Crystal record: Y2Co3RuSi2Ge2 (Pm)

This crystal was built from La2Co3RuGe4 (P-4m2; itself a constructed crystal) by replacing La by Y, then making a 2 + 2 superlattice of Ge and Si (100) planes.

The geometry is from PBEsol (420 eV cutoff) under symmetry constraints. Values from the machine-learned potential PET-OMat-S and r2SCAN follow a separate relaxation.

Computing times, on virtual CPUs of a shared AMD EPYC server
Method | k-points | One run
PBEsol | 8×4×3 | 3.4 min on 2 CPUs
r2SCAN | 8×4×3 | 2.5 min on 4 CPUs
PET-OMat-S | n/a | under 1 s on 1 CPU
One run is the wall time to compute the 20-atom cell from scratch, at fixed geometry with those k-points, plus any analysis of its bands, orbitals and charges, which differs between methods.

In a related crystal, the spin moment per atom still moved on a denser k-mesh. The spins were started parallel, and another order may lie lower.

Method | Formation energy (eV/atom) | Spin moment per atom (μB) | Volume per atom (Å³) | Bulk modulus (GPa)
PBEsol | −0.785 | 0.04 | 15.31 | n/a
PET-OMat-S | −0.721 | n/a | 15.85 | 133
r2SCAN | n/a | 0.10 | n/a | n/a

It has no band gap in PBEsol. The hybrid HSE06 in a DFT program has no result, as its electronic state failed the program's own checks.

At 0 K, PET-OMat-S finds no imaginary vibration in a supercell of 40 atoms.

The crystal is monoclinic (Pm). Its primitive cell in fractional coordinates:
a, b, c = 3.953, 7.92, 9.778 Å; α, β, γ = 89.94°, 90°, 90°
Co 0 0.9952 0.996
Co 0 0.5068 0.0048
Co 0.5 0.7551 0.004
Co 0.5 0.243 0.9952
Co 0.5 0.7527 0.4962
Co 0.5 0.2466 0.5043
Si 0.5 0.9975 0.6243
Si 0 0.7526 0.3753
Si 0.5 0.997 0.8812
Si 0 0.7533 0.1185
Ge 0.5 0.5016 0.6268
Ge 0 0.2482 0.3738
Ge 0.5 0.5015 0.8844
Ge 0 0.2483 0.116
Ru 0 0.9965 0.5036
Ru 0 0.5042 0.4958
Y 0.5 0.9963 0.2454
Y 0.5 0.5047 0.2454
Y 0 0.7535 0.7551
Y 0 0.2455 0.7541